Relaxed structures from a DFT study of a regular Ga-O bond near the interface of amorphous Al2O3 on β-Ga2O3(-201)

They can include metastable forms and reference structures, such as a clean host or a free molecule. Learned potentials proposed many of the starting structures, and made any amorphous part.

A reaction's end (Al48Ga60H2O162), relaxed in r2SCAN:
272
Lattice="10.5862 0 0 0.3246 10.5813 0 0 0 25.3893" pbc="T T T"
Al 0.464 9.932 0.028
Ga 5.971 8.677 0.126
Ga 3.68 6.654 0.22
Ga 9.878 2.253 0.345
Ga 7.828 0.142 0.417
Ga 1.691 4.233 0.444
O 3.379 4.852 0.824
O 5.449 6.937 0.786
O 7.607 9.073 1.035
O 0.983 2.669 1.085
O 0.401 5.513 1.072
O 4.765 9.95 1.101
O 9.591 0.467 1.177
O 3.881 1.909 1.236
O 6.203 4.018 1.16
O 8.389 6.13 1.16
O 6.651 1.431 1.262
O 2.609 7.691 1.28
O 10.489 8.489 1.306
O 1.849 10.427 1.311
O 8.806 3.385 1.402
Ga 6.455 5.878 2.022
Ga 4.34 3.757 2.087
Ga 2.076 1.598 2.228
Ga 1.039 7.183 2.243
Ga 8.691 8.019 2.182
Ga 3.212 9.272 2.164
Ga 5.066 0.788 2.418
Ga 7.267 2.896 2.481
Ga 9.378 4.944 2.478
Ga 10.841 10.109 2.627
O 4.938 5.304 3.131
O 2.762 3.206 3.163
O 7.121 7.355 3.153
O 3.312 0.382 3.293
O 5.5 2.522 3.33
O 9.893 6.713 3.255
O 7.663 4.635 3.357
O 2.073 6.027 3.421
O 4.287 8.183 3.41
O 1.488 8.83 3.404
O 0.626 1.074 3.486
O 9.258 9.441 3.452
O 6.453 10.248 3.503
O 8.325 1.762 3.59
O 10.522 3.926 3.561
Ga 3.783 6.493 3.957
Ga 5.986 8.528 4.013
Ga 7.792 0.097 4.145
Ga 10.006 2.264 4.143
Ga 1.659 4.356 4.068
Ga 3.178 0.529 5.15
Ga 9.745 6.886 5.127
Ga 5.363 2.653 5.189
Ga 7.547 4.774 5.208
Ga 1.371 8.96 5.245
O 4.883 0.961 5.704
O 7.06 3.087 5.746
O 9.255 5.209 5.718
O 0.842 7.282 5.732
O 3.059 9.437 5.742
O 4.214 3.849 5.937
O 1.487 4.498 5.927
O 6.396 5.966 5.941
O 3.66 6.61 5.86
O 8.594 8.052 5.942
O 5.853 8.705 5.892
O 7.676 0.263 5.981
O 2.046 1.727 5.952
O 9.85 2.403 5.987
O 10.779 10.173 5.972
Ga 4.844 5.386 6.947
Ga 1.891 6.237 6.948
Ga 4.092 8.35 6.93
Ga 6.247 10.479 6.95
Ga 0.483 1.149 6.976
Ga 8.093 2.037 7.004
Ga 2.663 3.264 6.97
Ga 10.265 4.153 6.984
Ga 7.046 7.483 6.965
Ga 9.218 9.593 6.976
O 2.516 7.787 7.942
O 9.301 0.794 7.987
O 6.54 1.437 7.993
O 0.893 2.913 7.971
O 8.707 3.581 8.026
O 3.101 5.034 7.981
O 0.339 5.664 7.996
O 5.265 7.121 7.975
O 7.454 9.234 7.964
O 4.71 9.891 7.964
O 1.528 0.072 8.192
O 3.717 2.192 8.182
O 5.878 4.329 8.228
O 8.072 6.405 8.22
O 10.254 8.519 8.204
Ga 3.228 0.508 8.725
Ga 1.364 8.97 8.74
Ga 5.399 2.641 8.765
Ga 9.765 6.844 8.79
Ga 7.556 4.759 8.864
Ga 9.164 0.964 9.844
Ga 0.733 3.086 9.829
Ga 5.168 7.26 9.845
Ga 7.343 9.392 9.823
Ga 2.955 5.162 9.852
O 2.45 3.469 10.34
O 0.283 1.388 10.373
O 6.862 7.717 10.373
O 9.033 9.852 10.374
O 4.639 5.607 10.483
O 3.1 0.64 10.586
O 8.012 2.152 10.647
O 5.284 2.742 10.627
O 10.164 4.279 10.611
O 1.791 6.363 10.617
O 3.99 8.45 10.598
O 1.242 9.124 10.6
O 6.17 10.575 10.59
O 7.38 4.917 10.741
O 9.646 7.014 10.654
Ga 1.326 0.308 11.6
Ga 6.465 1.51 11.639
Ga 3.448 2.34 11.587
Ga 2.414 7.9 11.625
Ga 10.113 8.814 11.632
Ga 4.629 9.983 11.613
Ga 8.636 3.708 11.7
Ga 5.6 4.416 11.688
Ga 0.259 5.783 11.697
Ga 7.968 6.759 11.705
O 1.935 1.794 12.623
O 3.985 3.778 12.601
O 2.868 9.654 12.641
O 10.721 10.338 12.617
O 4.726 1.127 12.687
O 8.652 8.329 12.67
O 7.497 0.468 12.847
O 9.703 2.607 12.837
O 6.907 3.323 12.796
O 1.324 4.703 12.836
O 9.178 5.409 12.791
H 6.936 6.711 12.829
O 0.664 7.569 12.75
O 5.672 8.896 12.819
O 3.289 6.966 12.988
O 5.358 5.594 13.202
Ga 9.206 0.921 13.335
Ga 0.824 3.035 13.378
Ga 3.039 5.161 13.395
Ga 7.367 9.345 13.411
Ga 5.003 7.364 13.538
H 5.497 5.084 14.067
Al 2.782 9.759 14.41
Al 4.67 1.207 14.484
Al 6.965 3.323 14.606
Al 9.171 5.505 14.605
Al 0.58 7.658 14.562
O 4.447 10.151 14.933
O 6.297 1.727 15.006
O 1.297 0.262 15.149
O 8.604 3.877 15.091
O 0.224 5.993 15.111
O 9.09 0.976 15.18
O 0.764 2.929 15.214
O 2.945 5.038 15.231
O 2.168 8.268 15.151
O 5.756 4.498 15.324
O 8.04 6.68 15.346
O 7.262 9.479 15.261
O 3.55 2.297 15.363
O 5.311 7.398 15.366
O 10.012 8.759 15.401
Al 1.875 1.727 16.005
Al 7.319 0.656 16.115
Al 4.074 3.878 16.124
Al 6.477 6.194 16.075
Al 9.675 2.743 16.216
Al 5.557 9.074 16.174
Al 10.529 10.364 16.154
Al 1.4 5.171 16.418
Al 8.505 8.294 16.427
Al 2.35 8.327 16.949
O 7.972 2.269 17.04
O 5.658 0.106 17.084
O 0.112 1.384 17.125
O 10.518 4.186 17.183
O 8.725 10.189 17.239
O 1.542 6.788 17.342
O 6.752 8.005 17.328
O 3.953 9.063 17.271
O 2.679 4.181 17.422
O 6.961 5.244 17.467
O 1.05 9.467 17.454
O 2.611 1.05 17.553
O 5.111 3.493 17.691
O 9.339 7.188 17.717
Al 4.096 0.149 17.927
Al 6.999 3.393 18.11
Al 1.082 0.436 18.291
Al 8.277 5.917 18.408
Al 3.825 4.105 18.735
Al 0.361 7.417 18.694
Al 7.801 0.508 18.826
Al 10.264 4.084 18.913
O 8.513 4.216 19.002
Al 6.641 8.233 19.115
O 6.648 1.893 19.176
O 10.72 5.734 19.557
O 2.111 7.892 19.635
O 4.378 0.434 19.675
O 4.187 5.552 19.666
O 7.514 6.787 19.741
O 4.938 8.321 19.713
O 7.556 9.6 19.702
O 9.156 0.667 19.889
O 0.496 2.848 19.855
O 10.313 8.569 19.931
O 1.18 0.16 19.959
O 3.502 2.928 20.01
Al 3.617 7.163 20.119
Al 5.232 2.054 20.282
Al 1.958 3.049 20.833
Al 4.426 9.698 20.798
Al 10.54 1.258 20.905
Al 1.242 9.093 20.856
Al 9.069 9.585 20.872
O 5.831 3.709 20.971
Al 5.043 5.287 21.344
Al 0.339 5.809 21.308
Al 8.001 6.485 21.418
O 1.675 4.644 21.674
O 9.255 5.228 21.847
O 4.098 6.85 21.806
O 2.926 9.414 21.772
O 8.656 8.024 21.94
O 10.611 10.228 21.926
O 5.408 1.464 21.98
O 1.583 1.806 21.965
O 0.915 7.31 22.008
O 6.417 6.228 22.086
O 5.557 9.303 22.086
O 9.506 2.199 22.235
O 8.152 10.543 22.314
Al 6.17 0.058 22.749
Al 5.619 3.124 22.767
O 4.299 4.395 22.767
Al 5.49 7.632 22.833
Al 8.902 3.723 22.899
Al 9.267 0.636 23.215
Al 2.659 4.748 23.176
O 7.203 3.697 23.495
Al 3.108 9.401 23.562
Al 1.744 1.709 23.689
Al 0.984 7.359 23.74
Al 8.631 8.279 23.689
O 6.922 7.951 24
O 3.062 0.521 24.107
O 2.069 3.397 24.157
O 2.201 6.122 24.219
O 9.871 7.029 24.247
O 4.273 8.151 24.192
O 1.529 8.944 24.264
O 0.241 1.018 24.362
O 5.28 2.411 24.412
O 9.764 4.131 24.413
O 9.416 9.72 24.405
O 6.208 10.489 24.505
O 8.262 1.663 24.675
Al 4.497 0.965 25.148
Al 6.827 2.877 25.153
Al 9.585 5.644 25.3

A reaction's end (Al48Ga60H2O162), relaxed in HSE06:
272
Lattice="10.5862 0 0 0.3246 10.5813 0 0 0 25.3893" pbc="T T T"
Al 0.461 9.941 0.022
Ga 5.969 8.689 0.113
Ga 3.673 6.662 0.215
Ga 9.873 2.259 0.346
Ga 7.832 0.151 0.416
Ga 1.684 4.24 0.438
O 3.371 4.859 0.816
O 5.444 6.948 0.769
O 7.605 9.083 1.021
O 0.982 2.674 1.075
O 0.395 5.52 1.064
O 4.763 9.958 1.1
O 9.592 0.472 1.17
O 3.882 1.912 1.235
O 6.204 4.021 1.155
O 8.389 6.137 1.16
O 6.651 1.438 1.257
O 2.61 7.696 1.286
O 10.487 8.498 1.31
O 1.845 10.431 1.313
O 8.811 3.39 1.407
Ga 6.45 5.893 2.008
Ga 4.338 3.767 2.076
Ga 2.074 1.606 2.224
Ga 1.036 7.196 2.243
Ga 8.688 8.033 2.177
Ga 3.213 9.282 2.157
Ga 5.065 0.799 2.411
Ga 7.267 2.906 2.473
Ga 9.375 4.954 2.471
Ga 10.842 10.115 2.621
O 2.758 3.219 3.148
O 4.933 5.32 3.109
O 7.113 7.371 3.136
O 3.313 0.393 3.293
O 5.502 2.531 3.328
O 9.891 6.723 3.254
O 7.664 4.644 3.353
O 2.072 6.035 3.421
O 4.286 8.192 3.41
O 1.482 8.839 3.405
O 9.252 9.46 3.439
O 0.62 1.085 3.473
O 6.453 10.261 3.501
O 8.323 1.773 3.592
O 10.52 3.935 3.559
Ga 3.781 6.502 3.946
Ga 5.984 8.543 4.003
Ga 7.79 0.11 4.146
Ga 10.006 2.272 4.138
Ga 1.656 4.364 4.058
Ga 9.757 6.887 5.126
Ga 3.196 0.525 5.151
Ga 5.38 2.653 5.187
Ga 7.562 4.774 5.201
Ga 1.382 8.959 5.245
O 4.896 0.964 5.705
O 7.076 3.088 5.738
O 9.268 5.212 5.714
O 0.853 7.282 5.728
O 3.069 9.436 5.739
O 4.231 3.842 5.944
O 1.5 4.488 5.921
O 6.414 5.964 5.944
O 3.67 6.606 5.852
O 8.613 8.059 5.944
O 5.865 8.712 5.885
O 7.689 0.265 5.985
O 2.068 1.716 5.969
O 9.878 2.397 5.984
O 10.799 10.169 5.982
Ga 4.854 5.389 6.936
Ga 1.904 6.237 6.941
Ga 7.054 7.498 6.949
Ga 4.101 8.358 6.929
Ga 0.504 1.142 6.98
Ga 8.108 2.035 6.999
Ga 2.681 3.259 6.969
Ga 10.294 4.146 6.972
Ga 9.233 9.596 6.978
Ga 6.257 10.491 6.963
O 2.524 7.789 7.936
O 9.318 0.796 7.987
O 6.545 1.457 7.988
O 0.918 2.913 7.99
O 8.733 3.582 7.994
O 3.102 5.031 7.976
O 0.352 5.665 7.983
O 5.273 7.134 7.96
O 7.458 9.242 7.974
O 4.712 9.904 7.961
O 1.543 0.07 8.211
O 3.725 2.198 8.204
O 5.898 4.326 8.201
O 8.089 6.428 8.199
O 10.275 8.524 8.204
Ga 3.239 0.515 8.751
Ga 5.405 2.656 8.778
Ga 7.582 4.768 8.787
Ga 9.783 6.85 8.771
Ga 1.383 8.966 8.758
Ga 9.197 0.94 9.842
Ga 2.973 5.16 9.846
Ga 5.163 7.259 9.829
Ga 7.355 9.38 9.84
Ga 0.789 3.059 9.852
O 0.309 1.372 10.393
O 2.492 3.477 10.394
O 4.667 5.588 10.398
O 6.857 7.698 10.377
O 9.052 9.834 10.361
O 5.868 0 10.607
O 3.122 0.643 10.614
O 8.039 2.132 10.623
O 5.297 2.783 10.643
O 9.676 6.978 10.634
O 3.997 8.441 10.605
O 1.256 9.092 10.618
O 10.222 4.245 10.651
O 7.49 4.902 10.653
O 1.83 6.341 10.67
Ga 1.352 0.295 11.619
Ga 6.479 1.546 11.631
Ga 7.9 6.643 11.638
Ga 10.102 8.766 11.618
Ga 4.632 9.992 11.602
Ga 3.529 2.422 11.661
Ga 8.663 3.667 11.659
Ga 5.686 4.536 11.685
Ga 0.257 5.779 11.697
Ga 2.456 7.876 11.659
O 8.522 8.265 12.525
O 1.98 1.822 12.623
O 4.12 3.972 12.649
O 6.281 6.086 12.617
O 10.702 10.311 12.604
O 4.728 1.19 12.707
O 6.926 3.318 12.732
O 2.858 9.617 12.656
O 7.519 0.489 12.827
O 9.71 2.595 12.835
O 9.099 5.453 12.805
O 0.673 7.544 12.778
O 5.639 8.944 12.819
O 1.295 4.687 12.861
O 3.453 6.855 12.962
Ga 9.22 0.915 13.348
Ga 0.82 3.007 13.39
Ga 7.341 9.399 13.372
Ga 2.964 5.156 13.461
Ga 5.153 7.286 13.466
H 7.29 7.423 13.719
H 7.047 7.682 14.361
Al 2.788 9.725 14.426
Al 4.667 1.202 14.512
Al 6.887 3.37 14.532
Al 9.166 5.446 14.644
Al 0.562 7.63 14.595
O 4.44 10.149 14.94
O 6.292 1.755 15.001
O 1.288 0.228 15.141
O 8.552 3.825 15.085
O 0.216 5.96 15.117
O 9.086 0.963 15.187
O 0.734 2.885 15.213
O 5.683 4.516 15.239
O 2.16 8.232 15.154
O 7.25 9.528 15.242
O 2.889 5.025 15.267
O 5.329 7.343 15.346
O 3.522 2.293 15.357
O 9.98 8.726 15.412
O 8.081 6.543 15.53
Al 1.854 1.694 16.002
Al 6.42 6.036 16.004
Al 7.303 0.654 16.109
Al 4.06 3.872 16.114
Al 9.648 2.702 16.22
Al 5.566 9.056 16.174
Al 10.506 10.34 16.165
Al 1.381 5.158 16.457
Al 8.499 8.293 16.516
Al 2.339 8.311 16.958
O 5.641 0.12 17.071
O 0.105 1.358 17.121
O 7.972 2.219 17.093
O 10.502 4.16 17.179
O 8.727 10.174 17.235
O 3.948 9.045 17.258
O 2.667 4.185 17.441
O 1.515 6.784 17.353
O 6.764 8.08 17.351
O 1.041 9.453 17.45
O 2.598 1.025 17.543
O 6.854 5.233 17.499
O 5.081 3.468 17.674
O 9.327 7.191 17.774
Al 4.088 0.136 17.917
Al 6.967 3.385 18.109
Al 1.073 0.418 18.286
Al 8.199 5.935 18.381
Al 3.821 4.108 18.736
Al 0.353 7.407 18.721
Al 7.797 0.544 18.812
Al 10.235 4.102 18.911
O 8.486 4.246 18.968
Al 6.632 8.271 19.126
O 6.625 1.908 19.19
O 10.729 5.729 19.569
O 2.108 7.9 19.635
O 4.36 0.439 19.667
O 4.176 5.556 19.673
O 7.478 6.805 19.739
O 4.924 8.339 19.712
O 7.554 9.633 19.704
O 9.146 0.682 19.887
O 0.466 2.867 19.86
O 10.315 8.583 19.937
O 1.167 0.171 19.956
O 3.483 2.935 20.012
Al 3.614 7.171 20.119
Al 5.207 2.059 20.286
Al 1.935 3.063 20.827
Al 4.41 9.709 20.795
Al 10.525 1.273 20.903
Al 1.236 9.108 20.852
Al 9.063 9.605 20.865
O 5.806 3.714 20.977
Al 5.03 5.295 21.348
Al 0.326 5.807 21.317
Al 7.987 6.496 21.408
O 1.663 4.648 21.68
O 9.236 5.233 21.842
O 4.096 6.861 21.802
O 2.914 9.424 21.769
O 8.648 8.031 21.926
O 10.6 10.243 21.921
O 5.397 1.469 21.98
O 1.565 1.82 21.959
O 0.905 7.307 22.01
O 6.408 6.235 22.087
O 5.541 9.317 22.081
O 9.49 2.207 22.239
O 8.144 10.541 22.325
Al 6.159 0.064 22.748
Al 5.604 3.131 22.765
O 4.289 4.408 22.773
Al 5.483 7.645 22.824
Al 8.884 3.73 22.902
Al 9.262 0.645 23.213
Al 2.648 4.755 23.174
O 7.188 3.692 23.494
Al 3.103 9.409 23.557
Al 1.732 1.718 23.68
Al 0.976 7.367 23.738
Al 8.625 8.3 23.67
O 6.917 7.973 23.985
O 3.049 0.53 24.102
O 2.055 3.405 24.152
O 2.195 6.131 24.217
O 9.861 7.044 24.242
O 4.266 8.159 24.184
O 1.526 8.949 24.262
O 0.234 1.027 24.36
O 5.269 2.414 24.409
O 9.743 4.149 24.41
O 9.416 9.729 24.402
O 6.191 10.497 24.499
O 8.259 1.671 24.679
Al 4.487 0.969 25.143
Al 6.816 2.873 25.147
Al 9.58 5.659 25.295

A reaction's end (Al48Ga60H2O162), relaxed in HSE06:
272
Lattice="10.5862 0 0 0.3246 10.5813 0 0 0 25.3893" pbc="T T T"
Al 0.464 9.938 0.021
Ga 5.97 8.686 0.112
Ga 3.674 6.66 0.211
Ga 9.874 2.256 0.345
Ga 7.833 0.147 0.415
Ga 1.685 4.238 0.432
O 3.373 4.857 0.813
O 5.446 6.944 0.769
O 7.606 9.079 1.022
O 0.985 2.672 1.071
O 0.398 5.518 1.063
O 4.764 9.953 1.099
O 9.594 0.469 1.17
O 3.884 1.908 1.232
O 6.205 4.016 1.155
O 8.391 6.133 1.16
O 6.651 1.433 1.257
O 2.612 7.692 1.285
O 10.488 8.494 1.31
O 1.847 10.428 1.312
O 8.812 3.385 1.409
Ga 6.449 5.888 2.007
Ga 4.338 3.762 2.072
Ga 2.074 1.601 2.221
Ga 1.038 7.191 2.24
Ga 8.689 8.028 2.176
Ga 3.215 9.277 2.156
Ga 5.067 0.792 2.407
Ga 7.266 2.9 2.472
Ga 9.372 4.949 2.471
Ga 10.842 10.11 2.619
O 2.759 3.214 3.144
O 4.934 5.313 3.109
O 7.114 7.364 3.138
O 3.314 0.386 3.29
O 5.502 2.523 3.327
O 9.892 6.717 3.254
O 7.663 4.636 3.357
O 2.074 6.032 3.42
O 4.288 8.186 3.412
O 1.484 8.835 3.403
O 9.253 9.452 3.441
O 0.619 1.082 3.47
O 6.452 10.253 3.502
O 8.32 1.766 3.592
O 10.519 3.932 3.557
Ga 3.784 6.496 3.947
Ga 5.986 8.534 4.007
Ga 7.79 0.102 4.144
Ga 10.003 2.269 4.133
Ga 1.657 4.359 4.051
Ga 3.197 0.514 5.147
Ga 9.759 6.879 5.125
Ga 5.381 2.64 5.184
Ga 7.562 4.764 5.206
Ga 1.385 8.953 5.242
O 4.897 0.952 5.705
O 7.074 3.078 5.742
O 9.267 5.205 5.716
O 0.856 7.276 5.725
O 3.072 9.426 5.74
O 4.241 3.832 5.949
O 1.506 4.483 5.913
O 3.679 6.598 5.856
O 5.868 8.696 5.892
O 7.687 0.248 5.984
O 2.067 1.708 5.955
O 9.868 2.395 5.98
O 6.418 5.952 5.96
O 8.615 8.041 5.957
O 10.798 10.161 5.98
Ga 4.862 5.375 6.95
Ga 1.911 6.226 6.93
Ga 4.107 8.343 6.933
Ga 0.501 1.14 6.97
Ga 8.106 2.031 7.002
Ga 2.68 3.25 6.957
Ga 10.285 4.139 6.973
Ga 7.059 7.479 6.966
Ga 9.232 9.589 6.977
Ga 6.259 10.472 6.958
O 2.528 7.778 7.934
O 9.314 0.794 7.981
O 6.548 1.434 7.989
O 0.913 2.904 7.966
O 8.721 3.58 8.009
O 3.107 5.02 7.968
O 0.358 5.656 7.972
O 5.28 7.119 7.983
O 7.459 9.223 7.981
O 4.716 9.888 7.963
O 1.546 0.065 8.196
O 3.728 2.183 8.189
O 5.906 4.315 8.227
O 8.087 6.412 8.235
O 10.277 8.516 8.2
Ga 3.24 0.503 8.739
Ga 1.384 8.963 8.737
Ga 5.408 2.635 8.765
Ga 9.793 6.838 8.76
Ga 7.58 4.756 8.853
Ga 9.183 0.958 9.838
Ga 0.767 3.053 9.825
Ga 2.959 5.135 9.835
Ga 7.363 9.373 9.844
Ga 5.174 7.23 9.855
O 9.061 9.842 10.348
O 0.306 1.364 10.368
O 2.475 3.445 10.356
O 4.651 5.558 10.411
O 6.864 7.695 10.421
O 3.123 0.616 10.603
O 8.023 2.141 10.635
O 5.289 2.727 10.631
O 10.195 4.244 10.594
O 1.815 6.327 10.638
O 9.702 6.993 10.628
O 4.009 8.404 10.642
O 1.273 9.101 10.601
O 6.19 10.543 10.626
O 7.432 4.943 10.736
Ga 1.358 0.295 11.599
Ga 6.482 1.506 11.648
Ga 3.48 2.346 11.627
Ga 8.055 6.753 11.614
Ga 2.421 7.864 11.649
Ga 10.155 8.823 11.625
Ga 4.645 9.954 11.639
Ga 8.665 3.686 11.692
Ga 5.598 4.412 11.663
Ga 0.288 5.735 11.695
O 1.961 1.782 12.627
O 4.036 3.833 12.625
O 8.652 8.375 12.59
O 10.745 10.34 12.61
O 4.724 1.124 12.703
O 2.881 9.611 12.66
O 9.703 2.559 12.82
O 6.909 3.311 12.751
O 1.328 4.634 12.83
O 9.268 5.332 12.784
O 0.672 7.558 12.759
O 5.677 8.835 12.844
O 7.497 0.454 12.851
O 5.621 5.772 12.988
H 6.591 6.046 13.028
O 3.267 6.87 13.019
H 7.46 6.7 13.062
Ga 9.204 0.889 13.346
Ga 0.805 2.983 13.383
Ga 7.365 9.331 13.412
Ga 2.986 5.093 13.45
Ga 4.905 7.363 13.603
Al 2.769 9.754 14.428
Al 4.663 1.187 14.51
Al 6.888 3.349 14.559
Al 9.181 5.466 14.6
Al 0.57 7.647 14.578
O 4.439 10.127 14.932
O 6.291 1.726 14.992
O 8.554 3.856 15.072
O 0.221 5.98 15.114
O 1.281 0.249 15.153
O 9.078 0.962 15.183
O 0.732 2.897 15.211
O 2.161 8.258 15.163
O 5.692 4.463 15.307
O 2.909 5.013 15.263
O 8.023 6.627 15.344
O 7.261 9.464 15.257
O 3.53 2.28 15.372
O 5.315 7.365 15.394
O 9.989 8.742 15.406
Al 1.848 1.71 16.014
Al 6.433 6.039 15.955
Al 7.308 0.661 16.114
Al 4.074 3.864 16.13
Al 9.646 2.725 16.211
Al 5.572 9.051 16.205
Al 10.493 10.349 16.176
Al 1.39 5.166 16.447
Al 8.467 8.28 16.436
Al 2.337 8.327 16.966
O 5.638 0.123 17.062
O 0.099 1.373 17.126
O 7.966 2.257 17.054
O 10.507 4.172 17.177
O 8.719 10.201 17.239
O 1.521 6.791 17.349
O 3.945 9.06 17.274
O 2.674 4.187 17.443
O 6.912 5.252 17.445
O 6.769 8.084 17.359
O 1.032 9.461 17.459
O 2.592 1.037 17.553
O 5.096 3.483 17.711
O 9.318 7.183 17.715
Al 4.085 0.149 17.918
Al 6.978 3.396 18.097
Al 1.066 0.429 18.29
Al 8.216 5.939 18.378
Al 3.82 4.115 18.749
Al 0.337 7.414 18.693
Al 7.799 0.527 18.825
Al 10.234 4.101 18.907
O 8.484 4.246 18.972
Al 6.64 8.265 19.128
O 6.643 1.905 19.179
O 10.712 5.739 19.557
O 2.111 7.904 19.631
O 4.369 0.445 19.665
O 4.177 5.563 19.678
O 7.493 6.802 19.736
O 4.933 8.338 19.718
O 7.555 9.627 19.717
O 9.15 0.676 19.893
O 0.466 2.869 19.859
O 10.31 8.577 19.926
O 1.167 0.171 19.958
O 3.484 2.938 20.02
Al 3.615 7.178 20.124
Al 5.222 2.065 20.277
Al 1.934 3.062 20.826
Al 1.237 9.102 20.843
Al 4.417 9.713 20.793
Al 10.528 1.269 20.906
Al 9.067 9.598 20.869
O 5.812 3.717 20.974
Al 5.032 5.297 21.348
Al 0.326 5.813 21.305
Al 7.991 6.491 21.407
O 1.662 4.652 21.673
O 9.241 5.231 21.841
O 4.096 6.862 21.808
O 2.918 9.424 21.764
O 8.654 8.026 21.927
O 10.602 10.235 21.922
O 5.409 1.472 21.973
O 1.562 1.82 21.959
O 0.907 7.31 22.004
O 6.41 6.238 22.083
O 5.541 9.32 22.085
O 9.492 2.203 22.241
O 8.148 10.534 22.33
Al 6.163 0.066 22.747
Al 5.608 3.131 22.76
O 4.29 4.406 22.77
Al 5.485 7.646 22.823
Al 8.889 3.728 22.901
Al 9.265 0.64 23.213
Al 2.649 4.757 23.167
O 7.192 3.692 23.492
Al 3.106 9.408 23.552
Al 1.733 1.717 23.679
Al 0.978 7.367 23.732
Al 8.627 8.299 23.669
O 6.919 7.971 23.985
O 3.051 0.529 24.099
O 2.056 3.406 24.146
O 2.196 6.13 24.213
O 9.864 7.042 24.241
O 4.269 8.159 24.185
O 1.529 8.947 24.26
O 0.237 1.024 24.359
O 5.271 2.413 24.405
O 9.745 4.146 24.412
O 9.419 9.726 24.405
O 6.194 10.496 24.5
O 8.261 1.669 24.68
Al 4.489 0.969 25.14
Al 6.819 2.871 25.144
Al 9.583 5.658 25.294
